Relaxed structures from a DFT study of the etch step (*Si)GeHCl2 + H2O(g) → *SiH + GeHCl2(OH)(g) (H2O breaking the last Ge-Si back bond) on Si(111), with one H on each top Si atom

They can include metastable forms, forms that only their symmetry keeps from distorting, and reference structures, such as a clean host or a free molecule. Many lattices were held, and may come from another functional. Learned potentials proposed many of the starting structures, and made any amorphous part.

A slab (2 Cl, 1 Ge, 18 H and 54 Si atoms), relaxed in r2SCAN+rVV10 with the first 27 atoms held:
75
Lattice="11.531 0 0 -5.7655 9.9861 0 0 0 25" pbc="T T F"
H 1.922 1.11 6
H 5.765 1.11 6
H 9.609 1.11 6
H 0 4.438 6
H 3.844 4.438 6
H 7.687 4.438 6
H -1.922 7.767 6
H 1.922 7.767 6
H 5.766 7.767 6
Si 1.922 1.11 7.496
Si 5.765 1.11 7.496
Si 9.609 1.11 7.496
Si 0 4.438 7.496
Si 3.844 4.438 7.496
Si 7.687 4.438 7.496
Si -1.922 7.767 7.496
Si 1.922 7.767 7.496
Si 5.766 7.767 7.496
Si 0 0 8.28
Si 3.844 0 8.28
Si 7.687 0 8.28
Si -1.922 3.329 8.28
Si 1.922 3.329 8.28
Si 5.766 3.329 8.28
Si -3.844 6.657 8.28
Si 0 6.657 8.28
Si 3.844 6.657 8.28
Si 0 0.001 10.624
Si 3.846 0.003 10.627
Si 7.686 0.001 10.626
Si -1.922 3.33 10.624
Si 1.925 3.327 10.63
Si 5.763 3.332 10.632
Si -0.002 6.659 10.625
Si 3.848 6.66 10.63
Si 7.687 6.655 10.628
Si -0.001 2.222 11.406
Si 3.845 2.22 11.429
Si 7.687 2.22 11.41
Si -1.92 5.547 11.413
Si 1.923 5.549 11.405
Si 5.767 5.549 11.43
Si -3.842 8.876 11.399
Si 0.002 8.876 11.413
Si 3.844 8.881 11.408
Si -3.837 8.878 13.741
Si -0.001 2.218 13.753
Si 3.844 2.2 13.793
Si 7.689 2.222 13.754
Si -1.917 5.551 13.763
Si 1.918 5.555 13.755
Si 5.786 5.564 13.792
Si 0.004 8.876 13.763
Si 3.849 8.882 13.756
Si 1.906 1.097 14.526
Si 5.783 1.103 14.537
Si 9.609 1.114 14.52
Si 0.003 4.433 14.522
Si 3.848 4.441 14.496
Si 7.703 4.433 14.538
Si -1.921 7.771 14.523
Si 1.931 7.772 14.524
Si 5.775 7.793 14.527
H 1.863 1.062 16.015
H 5.814 1.089 16.028
H 9.61 1.114 16.015
H 0.011 4.43 16.018
H 7.728 4.413 16.03
H -1.93 7.776 16.017
H 1.937 7.764 16.019
H 5.785 7.851 16.015
Ge 3.685 4.533 16.89
H 2.452 5.234 17.485
Cl 3.693 2.552 17.774
Cl 5.393 5.536 17.777

A slab (2 Cl, 1 Ge, 18 H and 54 Si atoms), relaxed in r2SCAN+rVV10 with the first 27 atoms held:
75
Lattice="11.531 0 0 -5.7655 9.9861 0 0 0 25" pbc="T T F"
H 1.922 1.11 6
H 5.765 1.11 6
H 9.609 1.11 6
H 0 4.438 6
H 3.844 4.438 6
H 7.687 4.438 6
H -1.922 7.767 6
H 1.922 7.767 6
H 5.766 7.767 6
Si 1.922 1.11 7.496
Si 5.765 1.11 7.496
Si 9.609 1.11 7.496
Si 0 4.438 7.496
Si 3.844 4.438 7.496
Si 7.687 4.438 7.496
Si -1.922 7.767 7.496
Si 1.922 7.767 7.496
Si 5.766 7.767 7.496
Si 0 0 8.28
Si 3.844 0 8.28
Si 7.687 0 8.28
Si -1.922 3.329 8.28
Si 1.922 3.329 8.28
Si 5.766 3.329 8.28
Si -3.844 6.657 8.28
Si 0 6.657 8.28
Si 3.844 6.657 8.28
Si 0.002 0.001 10.624
Si 3.841 0.004 10.628
Si 7.687 0.001 10.625
Si -1.92 3.33 10.625
Si 1.926 3.33 10.633
Si 5.765 3.327 10.63
Si -3.841 6.66 10.626
Si 0.002 6.654 10.627
Si 3.841 6.658 10.629
Si 0.002 2.219 11.409
Si 3.846 2.22 11.432
Si 7.691 2.22 11.409
Si -1.922 5.548 11.412
Si 1.923 5.548 11.43
Si 5.767 5.549 11.404
Si -3.844 8.877 11.413
Si -0.002 8.875 11.399
Si 3.846 8.879 11.406
Si -0.005 8.873 13.741
Si 0.002 2.22 13.754
Si 3.849 2.2 13.796
Si 7.692 2.215 13.755
Si -1.923 5.549 13.761
Si 1.906 5.561 13.792
Si 5.774 5.553 13.752
Si -3.843 8.876 13.763
Si 3.843 8.882 13.751
Si 1.91 1.104 14.539
Si 5.787 1.092 14.527
Si 9.616 1.111 14.52
Si -0.012 4.43 14.535
Si 3.845 4.441 14.501
Si 7.689 4.432 14.52
Si -1.92 7.767 14.523
Si 1.919 7.792 14.523
Si 5.761 7.771 14.519
H 5.833 1.05 16.015
H 1.88 1.092 16.03
H 9.617 1.108 16.014
H -0.042 4.409 16.026
H 7.682 4.43 16.016
H -1.911 7.771 16.018
H 1.912 7.848 16.012
H 5.755 7.769 16.015
Ge 4.014 4.543 16.896
H 5.226 5.276 17.49
Cl 4.057 2.564 17.782
Cl 2.281 5.5 17.784

A slab (2 Cl, 1 Ge, 18 H and 54 Si atoms), relaxed in r2SCAN+rVV10 with the first 27 atoms held:
75
Lattice="11.531 0 0 -5.7655 9.9861 0 0 0 27.5" pbc="T T F"
H 1.922 1.11 6
H 5.765 1.11 6
H 9.609 1.11 6
H 0 4.438 6
H 3.844 4.438 6
H 7.687 4.438 6
H -1.922 7.767 6
H 1.922 7.767 6
H 5.766 7.767 6
Si 1.922 1.11 7.496
Si 5.765 1.11 7.496
Si 9.609 1.11 7.496
Si 0 4.438 7.496
Si 3.844 4.438 7.496
Si 7.687 4.438 7.496
Si -1.922 7.767 7.496
Si 1.922 7.767 7.496
Si 5.766 7.767 7.496
Si 0 0 8.28
Si 3.844 0 8.28
Si 7.687 0 8.28
Si -1.922 3.329 8.28
Si 1.922 3.329 8.28
Si 5.766 3.329 8.28
Si -3.844 6.657 8.28
Si 0 6.657 8.28
Si 3.844 6.657 8.28
Si 3.841 0 10.622
Si 7.689 0.001 10.627
Si 11.529 -0.001 10.627
Si 1.922 3.328 10.63
Si 5.768 3.33 10.633
Si 9.608 3.326 10.628
Si 0 6.653 10.622
Si 3.846 6.658 10.632
Si 7.686 6.656 10.629
Si 0 2.218 11.414
Si 3.847 2.218 11.413
Si 7.688 2.218 11.423
Si -1.92 5.546 11.407
Si 1.924 5.548 11.413
Si 5.766 5.547 11.431
Si -3.843 8.877 11.407
Si -0.002 8.873 11.387
Si 3.844 8.876 11.421
Si -0.006 8.872 13.722
Si 0 2.218 13.765
Si 3.85 2.201 13.767
Si 7.688 2.217 13.777
Si -1.922 5.55 13.753
Si 1.911 5.56 13.767
Si 5.785 5.557 13.794
Si -3.84 8.874 13.753
Si 3.844 8.876 13.774
Si 1.92 1.104 14.522
Si 5.774 1.084 14.521
Si 9.612 1.109 14.533
Si -0.005 4.437 14.524
Si 3.843 4.436 14.492
Si 7.706 4.435 14.543
Si -1.916 7.768 14.513
Si 1.906 7.783 14.52
Si 5.773 7.782 14.541
H 5.771 1.011 16.009
H 1.922 1.096 16.018
H 9.617 1.111 16.027
H -0.01 4.443 16.019
H 7.75 4.456 16.033
H -1.903 7.775 16.007
H 1.843 7.818 16.008
H 5.812 7.808 16.031
Ge 3.697 4.35 16.873
H 2.49 3.648 17.499
Cl 5.429 3.366 17.718
Cl 3.706 6.34 17.724

A slab (2 Cl, 1 Ge, 20 H, 1 O and 54 Si atoms), relaxed in r2SCAN+rVV10 with the first 27 atoms held:
78
Lattice="11.531 0 0 -5.7655 9.9861 0 0 0 27.5" pbc="T T F"
H 1.922 1.11 6
H 5.765 1.11 6
H 9.609 1.11 6
H 0 4.438 6
H 3.844 4.438 6
H 7.687 4.438 6
H -1.922 7.767 6
H 1.922 7.767 6
H 5.766 7.767 6
Si 1.922 1.11 7.496
Si 5.765 1.11 7.496
Si 9.609 1.11 7.496
Si 0 4.438 7.496
Si 3.844 4.438 7.496
Si 7.687 4.438 7.496
Si -1.922 7.767 7.496
Si 1.922 7.767 7.496
Si 5.766 7.767 7.496
Si 0 0 8.28
Si 3.844 0 8.28
Si 7.687 0 8.28
Si -1.922 3.329 8.28
Si 1.922 3.329 8.28
Si 5.766 3.329 8.28
Si -3.844 6.657 8.28
Si 0 6.657 8.28
Si 3.844 6.657 8.28
Si 3.84 -0.001 10.623
Si -1.922 3.327 10.627
Si 1.923 3.328 10.63
Si 5.768 3.332 10.633
Si 0.001 6.652 10.623
Si 3.851 6.655 10.634
Si 7.687 6.656 10.632
Si -5.766 9.985 10.626
Si 1.921 9.984 10.621
Si 0.001 2.218 11.413
Si 3.847 2.218 11.413
Si 7.688 2.213 11.408
Si -1.919 5.546 11.412
Si 1.927 5.548 11.415
Si 5.771 5.547 11.445
Si -3.844 8.876 11.413
Si -0.004 8.872 11.389
Si 3.842 8.877 11.408
Si -0.015 8.867 13.724
Si 0 2.218 13.764
Si 3.851 2.199 13.769
Si 7.689 2.211 13.754
Si -1.919 5.551 13.76
Si 1.911 5.561 13.771
Si 5.797 5.562 13.816
Si -3.84 8.872 13.762
Si 3.84 8.877 13.754
Si 1.919 1.103 14.524
Si 5.778 1.084 14.515
Si 9.609 1.106 14.52
Si -0.003 4.436 14.528
Si 3.849 4.438 14.486
Si 7.718 4.416 14.54
Si -1.921 7.765 14.531
Si 1.907 7.788 14.514
Si 5.762 7.795 14.544
H 5.782 1.028 16.005
H 1.92 1.1 16.02
H 9.606 1.105 16.015
H -0.005 4.439 16.023
H 7.799 4.361 16.023
H -1.893 7.779 16.022
H 1.856 7.824 16.003
H 5.748 7.865 16.029
Ge 3.703 4.353 16.869
H 2.534 3.612 17.524
O 7.375 6.357 17.617
Cl 5.479 3.437 17.742
Cl 3.673 6.336 17.749
H 6.884 5.538 17.763
H 6.85 7.022 18.074

A slab (2 Cl, 1 Ge, 20 H, 1 O and 54 Si atoms), relaxed in r2SCAN+rVV10 with the first 27 atoms held:
78
Lattice="11.531 0 0 -5.7655 9.9861 0 0 0 27.5" pbc="T T F"
H 1.922 1.11 6
H 5.765 1.11 6
H 9.609 1.11 6
H 0 4.438 6
H 3.844 4.438 6
H 7.687 4.438 6
H -1.922 7.767 6
H 1.922 7.767 6
H 5.766 7.767 6
Si 1.922 1.11 7.496
Si 5.765 1.11 7.496
Si 9.609 1.11 7.496
Si 0 4.438 7.496
Si 3.844 4.438 7.496
Si 7.687 4.438 7.496
Si -1.922 7.767 7.496
Si 1.922 7.767 7.496
Si 5.766 7.767 7.496
Si 0 0 8.28
Si 3.844 0 8.28
Si 7.687 0 8.28
Si -1.922 3.329 8.28
Si 1.922 3.329 8.28
Si 5.766 3.329 8.28
Si -3.844 6.657 8.28
Si 0 6.657 8.28
Si 3.844 6.657 8.28
Si 3.843 0.001 10.629
Si 7.687 0.002 10.628
Si 11.53 0 10.626
Si 1.923 3.328 10.629
Si 5.763 3.328 10.631
Si 9.606 3.329 10.627
Si -0.001 6.657 10.623
Si 3.845 6.657 10.628
Si 7.685 6.655 10.627
Si -0.002 2.22 11.409
Si 3.843 2.218 11.425
Si 7.686 2.22 11.419
Si -1.921 5.548 11.409
Si 1.921 5.548 11.407
Si 5.765 5.546 11.42
Si -3.845 8.875 11.409
Si 0 8.875 11.406
Si 3.843 8.876 11.413
Si -0.006 2.222 13.758
Si 3.842 2.216 13.783
Si 7.687 2.221 13.772
Si -1.922 5.547 13.757
Si 1.918 5.549 13.754
Si 5.767 5.545 13.773
Si -3.845 8.869 13.757
Si 0.001 8.872 13.753
Si 3.843 8.876 13.764
Si 1.909 1.102 14.514
Si 5.771 1.098 14.524
Si 9.609 1.108 14.526
Si 0 4.44 14.521
Si 3.836 4.444 14.522
Si 7.694 4.441 14.532
Si -1.92 7.765 14.519
Si 1.921 7.765 14.522
Si 5.764 7.766 14.526
H 1.874 1.082 16.01
H 5.793 1.054 16.017
H 9.616 1.109 16.021
H 0.005 4.439 16.017
H 3.805 4.481 16.015
H 7.724 4.456 16.024
H -1.919 7.767 16.015
H 1.917 7.762 16.017
H 5.769 7.772 16.021
H 3.601 1.913 17.226
O 5.802 3.322 17.7
Ge 4.306 2.656 18.337
H 6.297 3.816 18.364
Cl 3.091 4.239 19.106
Cl 4.753 1.359 19.975

A slab (2 Cl, 1 Ge, 20 H, 1 O and 54 Si atoms), relaxed in r2SCAN+rVV10 with the first 27 atoms held:
78
Lattice="11.531 0 0 -5.7655 9.9861 0 0 0 27.5" pbc="T T F"
H 1.922 1.11 6
H 5.765 1.11 6
H 9.609 1.11 6
H 0 4.438 6
H 3.844 4.438 6
H 7.687 4.438 6
H -1.922 7.767 6
H 1.922 7.767 6
H 5.766 7.767 6
Si 1.922 1.11 7.496
Si 5.765 1.11 7.496
Si 9.609 1.11 7.496
Si 0 4.438 7.496
Si 3.844 4.438 7.496
Si 7.687 4.438 7.496
Si -1.922 7.767 7.496
Si 1.922 7.767 7.496
Si 5.766 7.767 7.496
Si 0 0 8.28
Si 3.844 0 8.28
Si 7.687 0 8.28
Si -1.922 3.329 8.28
Si 1.922 3.329 8.28
Si 5.766 3.329 8.28
Si -3.844 6.657 8.28
Si 0 6.657 8.28
Si 3.844 6.657 8.28
Si 0.001 0 10.627
Si 3.841 0.002 10.623
Si 7.686 0 10.622
Si -1.921 3.329 10.627
Si 1.922 3.328 10.631
Si 5.768 3.335 10.632
Si -3.844 6.658 10.633
Si 0 6.653 10.623
Si 3.85 6.658 10.633
Si 0 2.22 11.414
Si 3.846 2.221 11.414
Si 7.688 2.216 11.41
Si -1.92 5.546 11.415
Si 1.926 5.549 11.416
Si 5.769 5.549 11.444
Si -3.843 8.879 11.414
Si -0.003 8.874 11.389
Si 3.843 8.88 11.407
Si -0.013 8.866 13.727
Si 0 2.217 13.766
Si 3.852 2.2 13.772
Si 7.688 2.213 13.755
Si -1.92 5.55 13.764
Si 1.914 5.559 13.773
Si 5.794 5.564 13.816
Si -3.839 8.876 13.763
Si 3.838 8.877 13.755
Si 1.92 1.106 14.531
Si 5.779 1.083 14.517
Si 9.608 1.106 14.523
Si -0.003 4.435 14.531
Si 3.85 4.437 14.494
Si 7.712 4.42 14.544
Si -1.921 7.766 14.534
Si 1.907 7.786 14.518
Si 5.763 7.797 14.539
H 5.787 1.026 16.006
H 1.923 1.106 16.027
H 9.603 1.104 16.018
H -0.004 4.439 16.027
H 7.773 4.371 16.029
H -1.899 7.78 16.026
H 1.862 7.816 16.007
H 5.752 7.882 16.023
Ge 3.692 4.342 16.88
H 2.485 3.65 17.517
O 7.182 6.378 17.709
Cl 5.413 3.356 17.772
Cl 3.708 6.328 17.77
H 6.285 6.7 17.855
H 7.12 5.449 17.96

A slab (2 Cl, 1 Ge, 20 H, 1 O and 54 Si atoms), relaxed in r2SCAN+rVV10 with the first 27 atoms held:
78
Lattice="11.531 0 0 -5.7655 9.9861 0 0 0 27.5" pbc="T T F"
H 1.922 1.11 6
H 5.765 1.11 6
H 9.609 1.11 6
H 0 4.438 6
H 3.844 4.438 6
H 7.687 4.438 6
H -1.922 7.767 6
H 1.922 7.767 6
H 5.766 7.767 6
Si 1.922 1.11 7.496
Si 5.765 1.11 7.496
Si 9.609 1.11 7.496
Si 0 4.438 7.496
Si 3.844 4.438 7.496
Si 7.687 4.438 7.496
Si -1.922 7.767 7.496
Si 1.922 7.767 7.496
Si 5.766 7.767 7.496
Si 0 0 8.28
Si 3.844 0 8.28
Si 7.687 0 8.28
Si -1.922 3.329 8.28
Si 1.922 3.329 8.28
Si 5.766 3.329 8.28
Si -3.844 6.657 8.28
Si 0 6.657 8.28
Si 3.844 6.657 8.28
Si 3.844 0.001 10.622
Si -1.921 3.328 10.625
Si 1.92 3.33 10.63
Si 5.769 3.33 10.63
Si 0.004 6.658 10.627
Si 3.844 6.657 10.636
Si 7.684 6.658 10.627
Si 1.927 9.983 10.627
Si 5.761 9.982 10.626
Si -0.001 2.214 11.408
Si 3.845 2.221 11.406
Si 7.691 2.215 11.409
Si 1.924 5.546 11.428
Si 5.766 5.546 11.429
Si -1.921 5.55 11.397
Si -3.842 8.879 11.403
Si -0.001 8.88 11.403
Si 3.844 8.873 11.433
Si -1.921 5.553 13.739
Si -3.836 8.879 13.748
Si -0.005 8.879 13.747
Si -0.008 2.213 13.754
Si 3.845 2.212 13.758
Si 7.698 2.213 13.756
Si 1.899 5.556 13.79
Si 5.791 5.557 13.791
Si 3.846 8.872 13.792
Si 1.917 1.11 14.517
Si 5.774 1.11 14.518
Si 9.611 1.105 14.543
Si -0.023 4.425 14.521
Si 3.846 4.445 14.497
Si 7.714 4.426 14.523
Si -1.92 7.767 14.515
Si 1.908 7.781 14.536
Si 5.783 7.781 14.539
H 1.917 1.11 16.013
H 5.773 1.109 16.014
H 9.612 1.128 16.035
H -0.075 4.408 16.01
H 7.766 4.411 16.012
H -1.919 7.762 16.01
H 1.841 7.801 16.021
H 5.847 7.799 16.024
Ge 3.84 4.244 16.893
H 3.832 2.836 17.493
Cl 2.123 5.219 17.808
Cl 5.552 5.209 17.825
O 3.844 8.234 17.771
H 3.079 7.678 17.96
H 4.586 7.658 17.988

A slab (2 Cl, 1 Ge, 20 H, 1 O and 54 Si atoms), relaxed in r2SCAN+rVV10 with the first 27 atoms held:
78
Lattice="11.531 0 0 -5.7655 9.9861 0 0 0 27.5" pbc="T T F"
H 1.922 1.11 6
H 5.765 1.11 6
H 9.609 1.11 6
H 0 4.438 6
H 3.844 4.438 6
H 7.687 4.438 6
H -1.922 7.767 6
H 1.922 7.767 6
H 5.766 7.767 6
Si 1.922 1.11 7.496
Si 5.765 1.11 7.496
Si 9.609 1.11 7.496
Si 0 4.438 7.496
Si 3.844 4.438 7.496
Si 7.687 4.438 7.496
Si -1.922 7.767 7.496
Si 1.922 7.767 7.496
Si 5.766 7.767 7.496
Si 0 0 8.28
Si 3.844 0 8.28
Si 7.687 0 8.28
Si -1.922 3.329 8.28
Si 1.922 3.329 8.28
Si 5.766 3.329 8.28
Si -3.844 6.657 8.28
Si 0 6.657 8.28
Si 3.844 6.657 8.28
Si 3.843 0.005 10.628
Si 7.693 0.001 10.63
Si 11.526 0 10.629
Si -1.922 3.327 10.626
Si 1.923 3.326 10.631
Si 5.765 3.326 10.632
Si -3.846 6.66 10.621
Si 0.004 6.66 10.62
Si 3.844 6.661 10.632
Si 0.001 2.218 11.416
Si 3.844 2.221 11.433
Si 7.688 2.219 11.419
Si 1.923 5.546 11.41
Si 5.767 5.546 11.412
Si -1.92 5.553 11.386
Si -3.845 8.878 11.402
Si 0.001 8.878 11.401
Si 3.844 8.876 11.438
Si -1.921 5.557 13.721
Si -3.841 8.875 13.746
Si -0.001 8.877 13.744
Si 0 2.221 13.768
Si 3.845 2.203 13.798
Si 7.691 2.222 13.771
Si 1.907 5.552 13.762
Si 5.783 5.553 13.765
Si 3.844 8.877 13.8
Si 1.911 1.095 14.536
Si 5.779 1.096 14.537
Si 9.612 1.118 14.538
Si -0.02 4.444 14.514
Si 3.845 4.445 14.498
Si 7.712 4.445 14.517
Si -1.92 7.766 14.506
Si 1.91 7.768 14.53
Si 5.778 7.768 14.533
H 1.903 1.048 16.027
H 5.787 1.046 16.028
H 9.613 1.155 16.031
H -0.079 4.479 16.002
H 7.772 4.481 16.005
H 1.857 7.744 16.022
H 5.828 7.747 16.024
H -1.92 7.754 16.001
Ge 3.841 4.645 16.88
H 3.843 6.044 17.496
O 3.817 8.697 17.628
Cl 2.126 3.632 17.742
Cl 5.558 3.625 17.733
H 3.043 9.118 18.017
H 4.563 9.085 18.098

A slab (2 Cl, 1 Ge, 20 H, 1 O and 54 Si atoms), relaxed in r2SCAN+rVV10 with the first 27 atoms held:
78
Lattice="11.531 0 0 -5.7655 9.9861 0 0 0 27.5" pbc="T T F"
H 1.922 1.11 6
H 5.765 1.11 6
H 9.609 1.11 6
H 0 4.438 6
H 3.844 4.438 6
H 7.687 4.438 6
H -1.922 7.767 6
H 1.922 7.767 6
H 5.766 7.767 6
Si 1.922 1.11 7.496
Si 5.765 1.11 7.496
Si 9.609 1.11 7.496
Si 0 4.438 7.496
Si 3.844 4.438 7.496
Si 7.687 4.438 7.496
Si -1.922 7.767 7.496
Si 1.922 7.767 7.496
Si 5.766 7.767 7.496
Si 0 0 8.28
Si 3.844 0 8.28
Si 7.687 0 8.28
Si -1.922 3.329 8.28
Si 1.922 3.329 8.28
Si 5.766 3.329 8.28
Si -3.844 6.657 8.28
Si 0 6.657 8.28
Si 3.844 6.657 8.28
Si 0 0 10.626
Si 3.841 0.001 10.623
Si -1.922 3.327 10.627
Si 1.924 3.329 10.63
Si 5.768 3.334 10.634
Si -0.001 6.652 10.623
Si 3.85 6.656 10.633
Si 7.686 6.656 10.632
Si 1.92 9.984 10.621
Si 0.002 2.218 11.413
Si 3.848 2.219 11.415
Si 7.688 2.215 11.408
Si -1.921 5.546 11.413
Si 1.926 5.548 11.414
Si 5.769 5.549 11.446
Si -3.843 8.877 11.411
Si -0.004 8.872 11.388
Si 3.841 8.878 11.407
Si -0.014 8.867 13.723
Si 0.002 2.217 13.763
Si 3.853 2.202 13.77
Si 7.69 2.212 13.753
Si -1.919 5.55 13.761
Si 1.913 5.561 13.769
Si 5.796 5.563 13.819
Si -3.838 8.874 13.758
Si 3.839 8.879 13.752
Si 1.921 1.104 14.524
Si 5.779 1.084 14.514
Si 9.61 1.107 14.519
Si -0.001 4.435 14.525
Si 3.849 4.439 14.492
Si 7.716 4.416 14.542
Si -1.92 7.766 14.53
Si 1.907 7.788 14.512
Si 5.763 7.799 14.539
H 5.786 1.024 16.002
H 1.922 1.101 16.02
H 9.605 1.105 16.014
H -0.002 4.438 16.02
H 7.784 4.363 16.026
H -1.9 7.779 16.022
H 1.857 7.824 16.001
H 5.755 7.887 16.022
Ge 3.678 4.348 16.874
H 2.466 3.661 17.507
O 7.152 6.346 17.695
Cl 5.389 3.348 17.773
Cl 3.686 6.337 17.757
H 7.056 5.415 17.93
H 6.278 6.706 17.889

A free molecule (2 Cl, 1 Ge, 2 H and 1 O atoms), relaxed in r2SCAN+rVV10:
6
pbc="F F F"
Ge -0.36 -0.206 -0.072
H -1.255 -0.826 -1.12
Cl 0.306 -1.649 1.354
Cl -1.382 1.321 1.019
O 1.025 0.488 -0.895
H 1.665 0.871 -0.286
